Relaxed structures: CdGa4P4Se

In CdGa4P4Se, every Ga atom was replaced by Al or In. Each began in the structure of CdGa4P4Se, and the atoms and the lattice relaxed within its symmetry.

CdGa4P4Se (R3m), relaxed in r2SCAN+D3(BJ):
{"group": "R3m", "cell": {"a": 3.887, "c": 48.953}, "sites": [["Cd", "3a", 0, 0, 0.0058], ["Ga", "3a", 0, 0, 0.1994], ["Ga", "3a", 0, 0, 0.4053], ["Ga", "3a", 0, 0, 0.5961], ["Ga", "3a", 0, 0, 0.8023], ["P", "3a", 0, 0, 0.0565], ["P", "3a", 0, 0, 0.2477], ["P", "3a", 0, 0, 0.4536], ["P", "3a", 0, 0, 0.8506], ["Se", "3a", 0, 0, 0.6453]]}

CdAl4P4Se (R3m), relaxed in r2SCAN+D3(BJ):
{"group": "R3m", "cell": {"a": 3.905, "c": 48.961}, "sites": [["Al", "3a", 0, 0, 0.1978], ["Al", "3a", 0, 0, 0.4035], ["Al", "3a", 0, 0, 0.5951], ["Al", "3a", 0, 0, 0.8005], ["Cd", "3a", 0, 0, 0.9942], ["P", "3a", 0, 0, 0.1493], ["P", "3a", 0, 0, 0.5466], ["P", "3a", 0, 0, 0.752], ["P", "3a", 0, 0, 0.9436], ["Se", "3a", 0, 0, 0.3547]]}

CdIn4P4Se (R3m), relaxed in r2SCAN+D3(BJ):
{"group": "R3m", "cell": {"a": 4.175, "c": 51.578}, "sites": [["Cd", "3a", 0, 0, 0.0045], ["In", "3a", 0, 0, 0.2002], ["In", "3a", 0, 0, 0.4022], ["In", "3a", 0, 0, 0.5989], ["In", "3a", 0, 0, 0.8012], ["P", "3a", 0, 0, 0.053], ["P", "3a", 0, 0, 0.25], ["P", "3a", 0, 0, 0.452], ["P", "3a", 0, 0, 0.8509], ["Se", "3a", 0, 0, 0.6495]]}

CdIn4P4Se (R3m), held on the lattice of CdGa4P4Se, relaxed in r2SCAN:
{"group": "R3m", "cell": {"a": 3.906, "c": 49.152}, "sites": [["Cd", "3a", 0, 0, 0.9951], ["In", "3a", 0, 0, 0.1985], ["In", "3a", 0, 0, 0.4009], ["In", "3a", 0, 0, 0.5974], ["In", "3a", 0, 0, 0.7995], ["P", "3a", 0, 0, 0.1494], ["P", "3a", 0, 0, 0.5483], ["P", "3a", 0, 0, 0.7504], ["P", "3a", 0, 0, 0.9473], ["Se", "3a", 0, 0, 0.3508]]}

CdIn4P4Se (R3m), held on the lattice of CdGa4P4Se, relaxed in PBEsol:
{"group": "R3m", "cell": {"a": 3.895, "c": 48.924}, "sites": [["Cd", "3a", 0, 0, 0.9953], ["In", "3a", 0, 0, 0.1985], ["In", "3a", 0, 0, 0.4008], ["In", "3a", 0, 0, 0.5975], ["In", "3a", 0, 0, 0.7995], ["P", "3a", 0, 0, 0.1494], ["P", "3a", 0, 0, 0.5484], ["P", "3a", 0, 0, 0.7503], ["P", "3a", 0, 0, 0.9474], ["Se", "3a", 0, 0, 0.3505]]}

CdIn4P4Se (R3m), held on the lattice of CdGa4P4Se, relaxed in r2SCAN+D3(BJ):
{"group": "R3m", "cell": {"a": 3.887, "c": 48.953}, "sites": [["Cd", "3a", 0, 0, 0.9951], ["In", "3a", 0, 0, 0.1985], ["In", "3a", 0, 0, 0.4009], ["In", "3a", 0, 0, 0.5974], ["In", "3a", 0, 0, 0.7995], ["P", "3a", 0, 0, 0.1494], ["P", "3a", 0, 0, 0.5483], ["P", "3a", 0, 0, 0.7504], ["P", "3a", 0, 0, 0.9473], ["Se", "3a", 0, 0, 0.3508]]}
